Relaxed crystal structures

Li5GeN3 (C2221), relaxed in r2SCAN:
{"group": "C222_1", "cell": {"a": 14.157, "b": 4.843, "c": 4.771}, "sites": [["Ge", "4a", 0.0846, 0, 0], ["Li", "4a", 0.2597, 0, 0], ["Li", "4a", 0.4198, 0, 0], ["Li", "4a", 0.5829, 0, 0], ["Li", "4a", 0.7464, 0, 0], ["Li", "4a", 0.9069, 0, 0], ["N", "4b", 0, 0.2145, 0.25], ["N", "8c", 0.1581, 0.7678, 0.2206]]}

LiGeSiN3 (Cc), relaxed in r2SCAN:
{"group": "Cc", "cell": {"a": 9.369, "b": 5.4, "c": 4.908, "beta": 90.04}, "sites": [["Li", "4a", 0, 0.3418, 0], ["Si", "4a", 0.1617, 0.8383, 0.0068], ["Ge", "4a", 0.8325, 0.8308, 0.0082], ["N", "4a", 0.1876, 0.8675, 0.361], ["N", "4a", 0.8025, 0.8459, 0.3841], ["N", "4a", 0.004, 0.2874, 0.4167]]}

Li2Be3GeN4 (P-3m1), relaxed in r2SCAN:
{"group": "P-3m1", "cell": {"a": 5.787, "c": 5.876}, "sites": [["Li", "1a", 0, 0, 0], ["Li", "3e", 0.5, 0, 0], ["Ge", "2d", "2/3", "1/3", 0.6432], ["Be", "6i", 0.1612, 0.3224, 0.6954], ["N", "2d", "2/3", "1/3", 0.3158], ["N", "6i", 0.1613, 0.3226, 0.2514]]}

Li2Be6GeN6 (P-31m), relaxed in r2SCAN:
{"group": "P-31m", "cell": {"a": 4.983, "c": 4.911}, "sites": [["Ge", "1a", 0, 0, 0], ["Li", "2c", "1/3", "2/3", 0], ["N", "6k", 0.3235, 0, 0.2698], ["Be", "6k", 0.336, 0, 0.6413]]}

Li2Be3GeN4 (R3m), relaxed in r2SCAN:
{"group": "R3m", "cell": {"a": 5.738, "c": 9.328}, "sites": [["Ge", "3a", 0, 0, 0], ["N", "3a", 0, 0, 0.2133], ["Li", "3a", 0, 0, 0.4422], ["Li", "3a", 0, 0, 0.7463], ["N", "9b", 0.8253, 0.1747, 0.9291], ["Be", "9b", 0.4959, 0.5041, 0.9181]]}

Li3Ge2Si4N9 (Cm), relaxed in r2SCAN:
{"group": "Cm", "cell": {"a": 5.344, "b": 9.289, "c": 7.524, "beta": 102.97}, "sites": [["Li", "2a", 0, 0, 0], ["Ge", "4b", -0.0097, 0.3357, -0.0001], ["N", "2a", 0.156, 0, 0.2967], ["N", "4b", 0.0646, 0.3049, 0.2533], ["Li", "2a", 0.7904, 0, 0.3434], ["Si", "4b", 0.7872, 0.3341, 0.3429], ["N", "2a", 0.7982, 0, 0.6058], ["N", "4b", 0.8872, 0.2984, 0.5783], ["Li", "2a", 0.1982, 0, 0.6495], ["Si", "4b", 0.2155, 0.3365, 0.6663], ["N", "2a", 0.3291, 0, 0.9252], ["N", "4b", 0.2789, 0.3165, 0.9046]]}

Li2Be3GeN4 (C2/m), relaxed in r2SCAN:
{"group": "C2/m", "cell": {"a": 9.952, "b": 5.767, "c": 7.857, "beta": 129.71}, "sites": [["Li", "4i", 0.2385, 0, 0.4919], ["Li", "4h", 0, 0.2215, 0.5], ["Ge", "4i", 0.74, 0, 0.1467], ["N", "4i", 0.5802, 0, 0.8315], ["Be", "4i", 0.2644, 0, 0.2008], ["Be", "8j", 0.0204, 0.2429, 0.1995], ["N", "4i", 0.0331, 0, 0.7463], ["N", "8j", 0.7895, 0.2404, 0.7444]]}

Li3Ge2Si4N9 (P1), relaxed in r2SCAN:
{"group": "P1", "cell": {"a": 5.349, "b": 5.363, "c": 7.507, "alpha": 83.62, "beta": 102.9, "gamma": 119.96}, "sites": [["Li", "1a", 0, 0, 0], ["Ge", "1a", 0.3276, 0.6705, 0.0017], ["Si", "1a", 0.651, 0.3246, 0.0023], ["N", "1a", 0.1381, 0.0121, 0.2929], ["N", "1a", 0.3875, 0.6178, 0.2542], ["N", "1a", 0.7396, 0.3686, 0.2424], ["Li", "1a", 0.783, -0.0004, 0.3477], ["Ge", "1a", 0.115, 0.6671, 0.3439], ["Si", "1a", 0.4506, 0.3308, 0.3413], ["N", "1a", 0.7966, -0.0053, 0.6177], ["N", "1a", 0.1849, 0.5923, 0.5939], ["N", "1a", 0.5878, 0.3997, 0.5776], ["Li", "1a", 0.1997, 0.0006, 0.6595], ["Si", "1a", 0.55, 0.6633, 0.6732], ["Si", "1a", 0.8728, 0.3217, 0.6759], ["N", "1a", 0.3506, 0.0093, 0.9336], ["N", "1a", 0.5874, 0.6079, 0.9105], ["N", "1a", 0.9489, 0.3719, 0.9141]]}
